Relaxed structures from a DFT study of the etch step (*O)2SiF2 + MeOH(g) → (*O)SiF2(OCH3) + *OH (MeOH breaking the Si-O back bond) on α-quartz SiO2(0001) with 9.7 geminal silanols per nm²

They can include metastable forms, forms that only their symmetry keeps from distorting, and reference structures, such as a clean host or a free molecule. Many lattices were held, and may come from another functional. Learned potentials proposed many of the starting structures, and made any amorphous part.

A slab (1 C, 2 F, 30 H, 83 O and 35 Si atoms), relaxed in r2SCAN+rVV10 with the first 56 atoms held:
151
Lattice="12.8783 0 0 -6.4392 11.153 0 0 0 27.5" pbc="T T F"
O 4.898 0.035 6
H 0.004 0.703 6.009
O 0.299 1.628 6
H 8.283 2.296 6.009
O 8.578 3.221 6
H 3.683 3.89 6.009
O 3.978 4.815 6
H -0.916 5.483 6.009
O -0.621 6.408 6
H 7.363 7.076 6.009
O 7.658 8.001 6
H 2.764 8.669 6.009
O 3.058 9.595 6
H -1.836 10.263 6.009
H 6.634 0.006 6.192
H 2.035 1.599 6.192
H 10.314 3.192 6.192
H 5.714 4.786 6.192
H 1.115 6.379 6.192
H -3.484 7.972 6.192
H 4.794 9.565 6.192
O 7.541 0.274 6.441
O 2.942 1.867 6.441
O -1.658 3.46 6.441
O 6.621 5.053 6.441
O 2.022 6.647 6.441
O -2.578 8.24 6.441
O 5.701 9.833 6.441
Si 4.106 0.968 7.098
Si -0.493 2.562 7.098
Si 7.786 4.155 7.098
Si 3.187 5.748 7.098
Si -1.413 7.341 7.098
Si 6.866 8.935 7.098
Si 2.267 10.528 7.098
O 9.677 0.513 7.697
O 5.077 2.107 7.697
O 0.478 3.7 7.697
O 8.757 5.293 7.697
O 4.157 6.887 7.697
O -0.442 8.48 7.697
O -5.042 10.073 7.697
O -0.869 1.538 8.291
O 7.41 3.131 8.291
O 2.81 4.724 8.291
O -1.789 6.317 8.291
O 6.49 7.911 8.291
O 1.891 9.504 8.291
O -2.709 11.097 8.291
Si 10.744 0.739 8.89
Si 6.144 2.333 8.89
Si 1.545 3.926 8.89
Si -3.054 5.519 8.89
Si 5.225 7.113 8.89
Si 0.625 8.706 8.89
Si -3.974 10.299 8.89
O 6.639 0.913 9.47
O 2.029 2.509 9.488
O 10.301 4.101 9.487
O 5.693 5.685 9.472
O 1.09 7.287 9.501
O -3.496 8.878 9.471
O 4.782 10.473 9.482
O 10.044 1.569 10.086
O 5.477 3.16 10.106
O 0.86 4.76 10.092
O 9.133 6.365 10.092
O 4.554 7.943 10.102
O -0.051 9.54 10.094
O -4.652 11.131 10.098
Si 1.74 1.474 10.698
Si 9.994 3.063 10.686
Si 5.427 4.662 10.691
Si 0.824 6.249 10.711
Si -3.754 7.863 10.704
Si 4.511 9.442 10.697
Si -0.1 11.039 10.679
O 4.871 0.109 11.303
O 0.267 1.693 11.327
O 8.534 3.285 11.335
O 3.042 9.646 11.346
O 3.97 4.854 11.362
O -0.608 6.444 11.424
O 7.708 8.144 11.427
O 7.461 0.107 11.828
O 2.859 1.702 11.845
O -1.765 3.269 11.834
O 6.558 4.927 11.817
O 1.968 6.47 11.835
O -2.574 8.09 11.778
O 5.635 9.69 11.827
Si 4.14 0.948 12.475
Si -0.441 2.607 12.454
Si 7.852 4.222 12.469
Si 3.264 5.774 12.485
Si -1.344 7.379 12.524
Si 6.955 9.067 12.529
Si 2.331 10.571 12.463
O 0.61 3.726 12.945
O 9.844 0.517 12.967
O 8.94 5.289 12.99
O 4.311 6.875 13.009
O 5.197 2.016 13.071
O -0.303 8.487 13.075
O -4.996 10.242 13.125
O 7.386 3.356 13.748
O -2.74 11.141 13.683
O -0.828 1.73 13.769
O 2.821 4.903 13.783
O -1.821 6.541 13.817
O 6.466 8.169 13.791
O 1.912 9.73 13.779
Si 10.782 0.84 14.239
Si 1.516 4.07 14.237
Si 6.176 2.436 14.289
Si -2.995 5.531 14.299
Si 5.24 7.252 14.281
F -3.659 8.591 14.307
Si 0.661 8.854 14.32
Si -3.856 10.182 14.384
O -2.089 4.262 14.789
O 5.098 10.706 14.909
O 6.978 1.237 15.023
H 1.6 1.962 15.033
O 2.151 2.749 14.961
O 5.953 6.012 15.025
O 1.397 7.604 15.041
H -6.166 10.771 15.044
H 4.672 9.827 15.085
H 6.609 0.346 15.213
H 10.361 3.468 15.16
H -0.343 4.793 15.201
O 0.619 4.988 15.246
H 5.569 5.126 15.183
H 0.987 6.726 15.194
H 8.931 1.543 15.291
O 9.899 1.676 15.326
H 4.32 3.156 15.292
O 5.27 3.348 15.314
H 3.362 7.976 15.286
O 4.316 8.183 15.277
H 8.044 6.22 15.359
O -0.157 9.816 15.362
O -5.222 10.885 15.399
O 8.971 6.005 15.54
H -1.112 9.714 15.507
F -3.009 10.218 15.825
C -5.267 10.957 16.861
H 0.192 0.203 17.117
H 1.968 0.467 17.186
H -5.125 9.961 17.276

A slab (1 C, 2 F, 30 H, 83 O and 35 Si atoms), relaxed in r2SCAN+rVV10 with the first 56 atoms held:
151
Lattice="12.8783 0 0 -6.4392 11.153 0 0 0 27.5" pbc="T T F"
O 4.898 0.035 6
H 0.004 0.703 6.009
O 0.299 1.628 6
H 8.283 2.296 6.009
O 8.578 3.221 6
H 3.683 3.89 6.009
O 3.978 4.815 6
H -0.916 5.483 6.009
O -0.621 6.408 6
H 7.363 7.076 6.009
O 7.658 8.001 6
H 2.764 8.669 6.009
O 3.058 9.595 6
H -1.836 10.263 6.009
H 6.634 0.006 6.192
H 2.035 1.599 6.192
H 10.314 3.192 6.192
H 5.714 4.786 6.192
H 1.115 6.379 6.192
H -3.484 7.972 6.192
H 4.794 9.565 6.192
O 7.541 0.274 6.441
O 2.942 1.867 6.441
O -1.658 3.46 6.441
O 6.621 5.053 6.441
O 2.022 6.647 6.441
O -2.578 8.24 6.441
O 5.701 9.833 6.441
Si 4.106 0.968 7.098
Si -0.493 2.562 7.098
Si 7.786 4.155 7.098
Si 3.187 5.748 7.098
Si -1.413 7.341 7.098
Si 6.866 8.935 7.098
Si 2.267 10.528 7.098
O 9.677 0.513 7.697
O 5.077 2.107 7.697
O 0.478 3.7 7.697
O 8.757 5.293 7.697
O 4.157 6.887 7.697
O -0.442 8.48 7.697
O -5.042 10.073 7.697
O -0.869 1.538 8.291
O 7.41 3.131 8.291
O 2.81 4.724 8.291
O -1.789 6.317 8.291
O 6.49 7.911 8.291
O 1.891 9.504 8.291
O -2.709 11.097 8.291
Si 10.744 0.739 8.89
Si 6.144 2.333 8.89
Si 1.545 3.926 8.89
Si -3.054 5.519 8.89
Si 5.225 7.113 8.89
Si 0.625 8.706 8.89
Si -3.974 10.299 8.89
O 6.62 0.911 9.485
O 2.049 2.524 9.515
O 10.301 4.108 9.501
O 5.71 5.695 9.478
O 1.085 7.288 9.5
O -3.482 8.888 9.485
O 4.799 10.468 9.46
O 10.055 1.571 10.088
O 5.479 3.166 10.101
O 0.857 4.766 10.092
O 9.14 6.383 10.094
O 4.494 7.93 10.068
O -0.07 9.536 10.089
O -4.655 11.139 10.085
Si 4.436 9.43 10.644
Si 1.742 1.47 10.705
Si 10.009 3.063 10.701
Si 5.439 4.665 10.692
Si 0.831 6.254 10.716
Si -3.744 7.879 10.721
Si -0.135 11.029 10.685
O 2.95 9.701 11.212
O 4.831 0.092 11.311
O 0.26 1.69 11.307
O 8.547 3.278 11.348
O 3.979 4.852 11.355
O 7.723 8.205 11.446
O -0.589 6.462 11.456
O -1.745 3.276 11.845
O 6.577 4.928 11.81
O 1.993 6.487 11.818
O -2.577 8.099 11.816
O 5.494 9.599 11.839
O 7.388 0.093 11.866
O 2.832 1.658 11.896
Si 2.311 10.578 12.409
Si 4.162 0.97 12.488
Si -0.437 2.576 12.465
Si 7.869 4.228 12.472
Si 3.283 5.784 12.477
Si 6.863 9.069 12.509
Si -1.331 7.398 12.552
O 9.79 0.553 12.901
O 5.224 2.065 13.013
O 0.646 3.645 12.993
O 8.965 5.291 12.984
O 4.353 6.867 12.993
O -5.184 10.389 12.98
O -0.294 8.504 13.122
H -5.745 11.019 13.459
O -0.832 1.629 13.722
O 2.011 9.642 13.692
O 3.836 0.037 13.775
O 7.397 3.377 13.76
O 2.828 4.918 13.766
O 6.488 8.172 13.799
O -1.827 6.582 13.851
Si 10.727 0.803 14.205
Si 6.182 2.446 14.269
Si 1.579 4.022 14.26
Si -2.987 5.541 14.306
Si 5.279 7.218 14.28
Si 0.788 8.783 14.295
F -3.64 8.927 14.669
O -2.075 4.278 14.792
O 6.045 5.959 14.947
O 1.486 7.479 14.947
Si -3.378 10.451 14.945
O 4.927 10.644 14.867
O 6.988 1.23 14.967
O 2.332 2.774 14.976
H 10.378 3.452 15.105
H 1.052 6.614 15.122
H 4.495 9.792 15.076
H 6.662 0.332 15.185
H 8.916 1.612 15.24
O 9.883 1.748 15.24
H 1.914 1.924 15.209
H -0.304 4.729 15.211
H 5.627 5.103 15.165
H 4.304 3.15 15.271
O 5.263 3.318 15.307
O 0.658 4.916 15.272
H 8.011 6.147 15.344
H 3.383 7.797 15.311
O 4.328 8.04 15.332
O 0.133 9.766 15.427
O 1.786 0.138 15.497
O 8.963 6.062 15.514
H -0.691 9.544 15.875
F -2.372 10.379 16.191
H 7.062 9.867 16.485
C -5.367 10.843 16.674
H 0.28 0.41 16.864
H -4.686 10.795 17.527

A slab (1 C, 2 F, 30 H, 83 O and 35 Si atoms), relaxed in r2SCAN+rVV10 with the first 56 atoms held:
151
Lattice="12.8783 0 0 -6.4392 11.153 0 0 0 27.5" pbc="T T F"
O 4.898 0.035 6
H 0.004 0.703 6.009
O 0.299 1.628 6
H 8.283 2.296 6.009
O 8.578 3.221 6
H 3.683 3.89 6.009
O 3.978 4.815 6
H -0.916 5.483 6.009
O -0.621 6.408 6
H 7.363 7.076 6.009
O 7.658 8.001 6
H 2.764 8.669 6.009
O 3.058 9.595 6
H -1.836 10.263 6.009
H 6.634 0.006 6.192
H 2.035 1.599 6.192
H 10.314 3.192 6.192
H 5.714 4.786 6.192
H 1.115 6.379 6.192
H -3.484 7.972 6.192
H 4.794 9.565 6.192
O 7.541 0.274 6.441
O 2.942 1.867 6.441
O -1.658 3.46 6.441
O 6.621 5.053 6.441
O 2.022 6.647 6.441
O -2.578 8.24 6.441
O 5.701 9.833 6.441
Si 4.106 0.968 7.098
Si -0.493 2.562 7.098
Si 7.786 4.155 7.098
Si 3.187 5.748 7.098
Si -1.413 7.341 7.098
Si 6.866 8.935 7.098
Si 2.267 10.528 7.098
O 9.677 0.513 7.697
O 5.077 2.107 7.697
O 0.478 3.7 7.697
O 8.757 5.293 7.697
O 4.157 6.887 7.697
O -0.442 8.48 7.697
O -5.042 10.073 7.697
O -0.869 1.538 8.291
O 7.41 3.131 8.291
O 2.81 4.724 8.291
O -1.789 6.317 8.291
O 6.49 7.911 8.291
O 1.891 9.504 8.291
O -2.709 11.097 8.291
Si 10.744 0.739 8.89
Si 6.144 2.333 8.89
Si 1.545 3.926 8.89
Si -3.054 5.519 8.89
Si 5.225 7.113 8.89
Si 0.625 8.706 8.89
Si -3.974 10.299 8.89
O 6.635 0.909 9.465
O 2.03 2.512 9.496
O 10.298 4.104 9.495
O 5.707 5.696 9.491
O 1.102 7.288 9.486
O -3.494 8.884 9.491
O 4.783 10.469 9.47
O 10.055 1.575 10.089
O 5.475 3.161 10.103
O 0.856 4.764 10.09
O 9.144 6.368 10.098
O 4.521 7.94 10.084
O -0.064 9.536 10.091
O -4.657 11.132 10.092
Si 1.728 1.471 10.696
Si 10.014 3.066 10.703
Si 5.43 4.659 10.701
Si 0.822 6.257 10.699
Si -3.773 7.862 10.712
Si 4.462 9.439 10.673
Si -0.109 11.036 10.674
O 4.855 0.113 11.288
O 0.258 1.674 11.327
O 2.994 9.673 11.299
O 8.561 3.29 11.368
O 3.964 4.851 11.351
O -0.624 6.486 11.381
O 7.662 8.12 11.397
O 7.426 0.113 11.837
O -1.731 3.287 11.835
O 6.558 4.895 11.837
O 1.965 6.477 11.823
O -2.635 8.096 11.843
O 5.57 9.66 11.825
O 2.841 1.682 11.858
Si 4.166 0.986 12.455
Si -0.438 2.574 12.478
Si 7.852 4.2 12.504
Si 3.265 5.784 12.472
Si -1.336 7.406 12.509
Si 6.876 9.013 12.496
Si 2.316 10.59 12.45
O 9.804 0.557 12.937
O 5.212 2.061 13.029
O 0.649 3.659 12.977
O 8.911 5.29 13.049
O 4.341 6.865 12.982
O -0.287 8.506 13.046
O -5.035 10.211 13.016
O 3.754 0.03 13.706
O 1.931 9.712 13.75
O -0.855 1.692 13.764
O 7.398 3.321 13.78
O 2.819 4.925 13.771
O -1.787 6.543 13.796
O 6.474 8.145 13.792
Si 10.742 0.818 14.244
Si -3.992 10.414 14.208
Si 6.164 2.416 14.297
Si 1.561 4.039 14.256
Si -2.971 5.561 14.303
Si 5.253 7.205 14.286
Si 0.701 8.819 14.301
O -2.119 4.289 14.846
F -3.563 9.031 14.821
O 1.433 7.514 14.933
O 4.933 10.665 14.916
O 6.913 1.171 15
O 2.312 2.787 14.979
O 6.03 5.954 14.955
H 10.336 3.441 15.112
H 0.995 6.659 15.118
H 4.496 9.822 15.133
H 6.528 0.298 15.233
H -0.337 4.708 15.191
H 5.618 5.097 15.182
H 8.916 1.592 15.288
O 9.873 1.769 15.263
H 4.303 3.146 15.304
O 5.26 3.323 15.319
O 0.622 4.908 15.272
H 3.343 7.814 15.273
O 4.295 8.027 15.323
F 1.785 0.079 15.389
H 1.819 2.048 15.353
H 8.109 6.314 15.399
O -0.093 9.707 15.407
O 9.071 6.248 15.515
H -0.792 9.209 15.911
H -2.588 7.77 16.288
O -1.796 8.147 16.702
H -0.996 6.235 17.019
C -1.21 7.165 17.556
H -0.272 7.581 17.926
H -1.865 6.945 18.404

A slab (1 C, 2 F, 30 H, 83 O and 35 Si atoms), relaxed in r2SCAN+rVV10 with the first 56 atoms held:
151
Lattice="12.8783 0 0 -6.4392 11.153 0 0 0 27.5" pbc="T T F"
O 4.898 0.035 6
H 0.004 0.703 6.009
O 0.299 1.628 6
H 8.283 2.296 6.009
O 8.578 3.221 6
H 3.683 3.89 6.009
O 3.978 4.815 6
H -0.916 5.483 6.009
O -0.621 6.408 6
H 7.363 7.076 6.009
O 7.658 8.001 6
H 2.764 8.669 6.009
O 3.058 9.595 6
H -1.836 10.263 6.009
H 6.634 0.006 6.192
H 2.035 1.599 6.192
H 10.314 3.192 6.192
H 5.714 4.786 6.192
H 1.115 6.379 6.192
H -3.484 7.972 6.192
H 4.794 9.565 6.192
O 7.541 0.274 6.441
O 2.942 1.867 6.441
O -1.658 3.46 6.441
O 6.621 5.053 6.441
O 2.022 6.647 6.441
O -2.578 8.24 6.441
O 5.701 9.833 6.441
Si 4.106 0.968 7.098
Si -0.493 2.562 7.098
Si 7.786 4.155 7.098
Si 3.187 5.748 7.098
Si -1.413 7.341 7.098
Si 6.866 8.935 7.098
Si 2.267 10.528 7.098
O 9.677 0.513 7.697
O 5.077 2.107 7.697
O 0.478 3.7 7.697
O 8.757 5.293 7.697
O 4.157 6.887 7.697
O -0.442 8.48 7.697
O -5.042 10.073 7.697
O -0.869 1.538 8.291
O 7.41 3.131 8.291
O 2.81 4.724 8.291
O -1.789 6.317 8.291
O 6.49 7.911 8.291
O 1.891 9.504 8.291
O -2.709 11.097 8.291
Si 10.744 0.739 8.89
Si 6.144 2.333 8.89
Si 1.545 3.926 8.89
Si -3.054 5.519 8.89
Si 5.225 7.113 8.89
Si 0.625 8.706 8.89
Si -3.974 10.299 8.89
O 6.634 0.908 9.463
O 2.031 2.512 9.494
O 10.297 4.104 9.495
O 5.708 5.697 9.492
O 1.1 7.287 9.486
O -3.492 8.885 9.491
O 4.783 10.469 9.471
O 10.055 1.574 10.089
O 5.476 3.161 10.103
O 0.856 4.762 10.091
O 9.146 6.369 10.098
O 4.52 7.941 10.083
O -0.063 9.536 10.091
O -4.658 11.133 10.092
Si 1.728 1.473 10.695
Si 10.015 3.065 10.703
Si 5.431 4.659 10.701
Si 0.823 6.256 10.7
Si -3.769 7.863 10.713
Si 4.464 9.438 10.673
Si -0.108 11.036 10.673
O 4.857 0.112 11.291
O 0.262 1.682 11.332
O 2.996 9.674 11.301
O 8.56 3.287 11.368
O 3.965 4.851 11.351
O -0.624 6.48 11.383
O 7.667 8.122 11.399
O 7.429 0.118 11.833
O -1.732 3.287 11.836
O 6.559 4.894 11.838
O 1.967 6.477 11.821
O -2.629 8.098 11.84
O 5.572 9.66 11.825
O 2.843 1.683 11.856
Si 2.319 10.596 12.448
Si 4.167 0.988 12.454
Si -0.437 2.581 12.483
Si 7.853 4.199 12.504
Si 3.266 5.784 12.473
Si -1.331 7.407 12.509
Si 6.877 9.013 12.498
O 9.809 0.561 12.933
O 5.213 2.063 13.027
O 0.641 3.672 12.987
O 8.913 5.289 13.045
O 4.343 6.865 12.981
O -0.275 8.502 13.04
O -5.035 10.213 13.02
O 3.754 0.033 13.707
O -0.85 1.692 13.765
O 7.401 3.318 13.781
O 2.822 4.924 13.772
O -1.788 6.552 13.801
O 6.477 8.144 13.793
O 1.931 9.726 13.751
Si 10.746 0.817 14.242
Si -3.991 10.419 14.209
Si 6.163 2.416 14.296
Si 1.558 4.049 14.264
Si -2.967 5.557 14.299
Si 5.254 7.204 14.285
Si 0.713 8.814 14.297
O -2.115 4.284 14.835
F -3.564 9.041 14.836
O 1.466 7.513 14.909
O 4.938 10.661 14.909
O 6.907 1.165 14.997
O 2.308 2.788 14.976
O 6.033 5.954 14.954
H 10.339 3.44 15.109
H 4.5 9.819 15.128
H 6.518 0.295 15.226
H -0.32 4.733 15.242
H 5.62 5.099 15.184
H 1.02 6.675 15.152
H 8.919 1.584 15.289
O 9.876 1.761 15.266
H 4.301 3.148 15.297
O 5.259 3.319 15.321
O 0.641 4.922 15.293
H 3.346 7.816 15.272
O 4.298 8.028 15.323
F 1.788 0.083 15.395
H 1.807 2.056 15.356
H 8.116 6.323 15.391
O -0.1 9.679 15.408
O 9.076 6.247 15.51
H -0.773 9.152 15.925
H -2.451 7.658 16.227
O -1.74 8.077 16.737
H -3.079 9.389 17.668
C -2.329 8.63 17.916
H -2.795 7.845 18.519
H -1.526 9.09 18.492

A slab (1 C, 2 F, 30 H, 83 O and 35 Si atoms), relaxed in r2SCAN+rVV10 with the first 56 atoms held:
151
Lattice="12.8783 0 0 -6.4392 11.153 0 0 0 27.5" pbc="T T F"
O 4.898 0.035 6
H 0.004 0.703 6.009
O 0.299 1.628 6
H 8.283 2.296 6.009
O 8.578 3.221 6
H 3.683 3.89 6.009
O 3.978 4.815 6
H -0.916 5.483 6.009
O -0.621 6.408 6
H 7.363 7.076 6.009
O 7.658 8.001 6
H 2.764 8.669 6.009
O 3.058 9.595 6
H -1.836 10.263 6.009
H 6.634 0.006 6.192
H 2.035 1.599 6.192
H 10.314 3.192 6.192
H 5.714 4.786 6.192
H 1.115 6.379 6.192
H -3.484 7.972 6.192
H 4.794 9.565 6.192
O 7.541 0.274 6.441
O 2.942 1.867 6.441
O -1.658 3.46 6.441
O 6.621 5.053 6.441
O 2.022 6.647 6.441
O -2.578 8.24 6.441
O 5.701 9.833 6.441
Si 4.106 0.968 7.098
Si -0.493 2.562 7.098
Si 7.786 4.155 7.098
Si 3.187 5.748 7.098
Si -1.413 7.341 7.098
Si 6.866 8.935 7.098
Si 2.267 10.528 7.098
O 9.677 0.513 7.697
O 5.077 2.107 7.697
O 0.478 3.7 7.697
O 8.757 5.293 7.697
O 4.157 6.887 7.697
O -0.442 8.48 7.697
O -5.042 10.073 7.697
O -0.869 1.538 8.291
O 7.41 3.131 8.291
O 2.81 4.724 8.291
O -1.789 6.317 8.291
O 6.49 7.911 8.291
O 1.891 9.504 8.291
O -2.709 11.097 8.291
Si 10.744 0.739 8.89
Si 6.144 2.333 8.89
Si 1.545 3.926 8.89
Si -3.054 5.519 8.89
Si 5.225 7.113 8.89
Si 0.625 8.706 8.89
Si -3.974 10.299 8.89
O 6.64 0.912 9.467
O 2.031 2.514 9.5
O 10.296 4.102 9.494
O 5.698 5.69 9.48
O 1.086 7.286 9.496
O -3.499 8.882 9.488
O 4.8 10.471 9.465
O 10.053 1.568 10.089
O 5.47 3.159 10.102
O 0.851 4.765 10.09
O 9.147 6.368 10.097
O 4.535 7.943 10.089
O -0.063 9.539 10.089
O -4.652 11.133 10.095
Si 1.731 1.472 10.699
Si 10.009 3.061 10.699
Si 5.426 4.659 10.694
Si 0.81 6.255 10.71
Si -3.769 7.862 10.712
Si 4.487 9.445 10.672
Si -0.104 11.037 10.674
O 4.861 0.118 11.29
O 0.261 1.671 11.331
O 3.015 9.686 11.284
O 8.548 3.275 11.352
O 3.964 4.852 11.355
O -0.625 6.477 11.421
O 7.667 8.11 11.404
O 7.432 0.105 11.839
O -1.737 3.277 11.833
O 6.561 4.907 11.819
O 1.962 6.479 11.824
O -2.626 8.11 11.832
O 5.594 9.668 11.826
O 2.845 1.683 11.861
Si 2.329 10.585 12.442
Si 4.174 0.992 12.457
Si -0.441 2.572 12.478
Si 7.857 4.21 12.48
Si 3.262 5.787 12.471
Si -1.35 7.413 12.532
Si 6.89 9.007 12.508
O 9.804 0.554 12.946
O 5.222 2.071 13.023
O 0.644 3.661 12.973
O 8.941 5.289 12.988
O 4.33 6.874 12.983
O -4.999 10.178 13.044
O -0.294 8.511 13.068
O 3.772 0.041 13.712
O 1.953 9.673 13.72
O -0.852 1.69 13.766
O 7.397 3.358 13.772
O 2.81 4.937 13.775
O -1.837 6.586 13.829
O 6.467 8.141 13.798
Si -3.955 10.405 14.233
Si 10.741 0.825 14.252
Si 6.174 2.439 14.288
Si 1.546 4.055 14.255
Si -3.007 5.561 14.298
Si 5.242 7.206 14.287
Si 0.699 8.839 14.31
O -2.104 4.307 14.818
F -3.5 9.052 14.888
O 4.928 10.674 14.934
O 6.942 1.205 14.989
O 2.286 2.812 15.001
O 6.008 5.948 14.953
O 1.377 7.552 15.035
H 10.358 3.465 15.108
H 0.972 6.66 15.105
H 4.492 9.828 15.138
H 6.573 0.32 15.214
H -0.359 4.742 15.168
O 0.601 4.95 15.245
H 5.598 5.088 15.175
H 8.913 1.62 15.275
O 9.874 1.782 15.265
H 1.799 2.046 15.328
H 4.301 3.147 15.295
O 5.257 3.33 15.314
H 7.992 6.183 15.338
H 3.334 7.821 15.276
O 4.286 8.027 15.329
F 1.803 0.094 15.39
O -0.072 9.781 15.387
O 8.949 6.124 15.496
H -0.293 9.356 16.262
H -1.254 6.807 16.502
H -2.483 7.993 16.974
C -1.59 7.47 17.305
O -0.596 8.471 17.599
H 0.218 8.023 17.852
H -1.818 6.881 18.196

A slab (1 C, 2 F, 30 H, 83 O and 35 Si atoms), relaxed in r2SCAN+rVV10 with the first 56 atoms held:
151
Lattice="12.8783 0 0 -6.4392 11.153 0 0 0 27.5" pbc="T T F"
O 4.898 0.035 6
H 0.004 0.703 6.009
O 0.299 1.628 6
H 8.283 2.296 6.009
O 8.578 3.221 6
H 3.683 3.89 6.009
O 3.978 4.815 6
H -0.916 5.483 6.009
O -0.621 6.408 6
H 7.363 7.076 6.009
O 7.658 8.001 6
H 2.764 8.669 6.009
O 3.058 9.595 6
H -1.836 10.263 6.009
H 6.634 0.006 6.192
H 2.035 1.599 6.192
H 10.314 3.192 6.192
H 5.714 4.786 6.192
H 1.115 6.379 6.192
H -3.484 7.972 6.192
H 4.794 9.565 6.192
O 7.541 0.274 6.441
O 2.942 1.867 6.441
O -1.658 3.46 6.441
O 6.621 5.053 6.441
O 2.022 6.647 6.441
O -2.578 8.24 6.441
O 5.701 9.833 6.441
Si 4.106 0.968 7.098
Si -0.493 2.562 7.098
Si 7.786 4.155 7.098
Si 3.187 5.748 7.098
Si -1.413 7.341 7.098
Si 6.866 8.935 7.098
Si 2.267 10.528 7.098
O 9.677 0.513 7.697
O 5.077 2.107 7.697
O 0.478 3.7 7.697
O 8.757 5.293 7.697
O 4.157 6.887 7.697
O -0.442 8.48 7.697
O -5.042 10.073 7.697
O -0.869 1.538 8.291
O 7.41 3.131 8.291
O 2.81 4.724 8.291
O -1.789 6.317 8.291
O 6.49 7.911 8.291
O 1.891 9.504 8.291
O -2.709 11.097 8.291
Si 10.744 0.739 8.89
Si 6.144 2.333 8.89
Si 1.545 3.926 8.89
Si -3.054 5.519 8.89
Si 5.225 7.113 8.89
Si 0.625 8.706 8.89
Si -3.974 10.299 8.89
O 6.64 0.913 9.47
O 2.037 2.51 9.485
O 10.289 4.099 9.488
O 5.7 5.69 9.476
O 1.086 7.287 9.501
O -3.5 8.88 9.483
O 4.786 10.472 9.48
O 10.054 1.571 10.091
O 5.471 3.161 10.101
O 0.852 4.759 10.09
O 9.142 6.362 10.095
O 4.547 7.945 10.097
O -0.063 9.541 10.089
O -4.65 11.132 10.097
Si 1.735 1.477 10.691
Si 10.011 3.064 10.7
Si 5.428 4.662 10.693
Si 0.808 6.248 10.709
Si -3.773 7.856 10.703
Si 4.495 9.443 10.691
Si -0.098 11.038 10.678
O 4.872 0.121 11.306
O 0.27 1.69 11.324
O 3.966 4.861 11.35
O 3.029 9.659 11.334
O 8.553 3.272 11.368
O -0.639 6.458 11.399
O 7.661 8.097 11.391
O 7.45 0.102 11.834
O 2.853 1.697 11.846
O -1.73 3.295 11.822
O 6.565 4.911 11.816
O 1.951 6.467 11.833
O -2.631 8.101 11.824
O 5.617 9.68 11.832
Si 4.18 1.021 12.451
Si -0.432 2.595 12.471
Si 7.86 4.22 12.485
Si 3.254 5.774 12.479
Si -1.357 7.391 12.513
Si 6.909 8.997 12.505
Si 2.327 10.576 12.468
O 9.813 0.527 12.983
O 5.229 2.11 12.997
O 0.64 3.684 12.982
O 8.945 5.298 12.992
O 4.311 6.874 12.994
O -0.292 8.492 13.03
O -4.943 10.133 13.05
O 3.784 0.101 13.732
O -0.862 1.697 13.736
O 7.389 3.386 13.788
O 2.823 4.898 13.769
O -1.83 6.586 13.826
O 6.47 8.135 13.793
O 1.918 9.708 13.769
Si -3.878 10.348 14.222
Si 10.746 0.859 14.27
Si 6.155 2.468 14.282
Si 1.54 4.052 14.281
Si -3.008 5.576 14.308
Si 5.227 7.226 14.288
Si 0.686 8.804 14.283
F -3.245 8.995 14.741
O -2.111 4.324 14.837
O 6.922 1.222 14.974
O 5.965 5.971 14.988
O 1.407 7.534 14.969
O 2.2 2.798 15.066
H 10.351 3.483 15.124
H 0.988 6.656 15.133
O 4.951 10.763 15.054
H 6.532 0.352 15.186
H -0.354 4.786 15.185
O 0.606 4.99 15.247
H 5.549 5.11 15.193
H 4.557 9.877 15.187
H 8.898 1.658 15.251
O 9.859 1.819 15.264
H 4.27 3.141 15.306
O 5.225 3.336 15.311
H 7.988 6.21 15.342
H 3.342 7.895 15.284
O 4.294 8.111 15.299
O -0.151 9.73 15.353
O 8.945 6.162 15.489
H -1.05 9.438 15.545
F -4.564 10.989 15.483
H 1.58 2.325 15.674
H -0.07 0.86 16.334
O 0.191 1.773 16.516
H 11.302 2.136 17.559
C -0.496 2.265 17.666
H -0.27 3.33 17.735
H -0.152 1.769 18.579
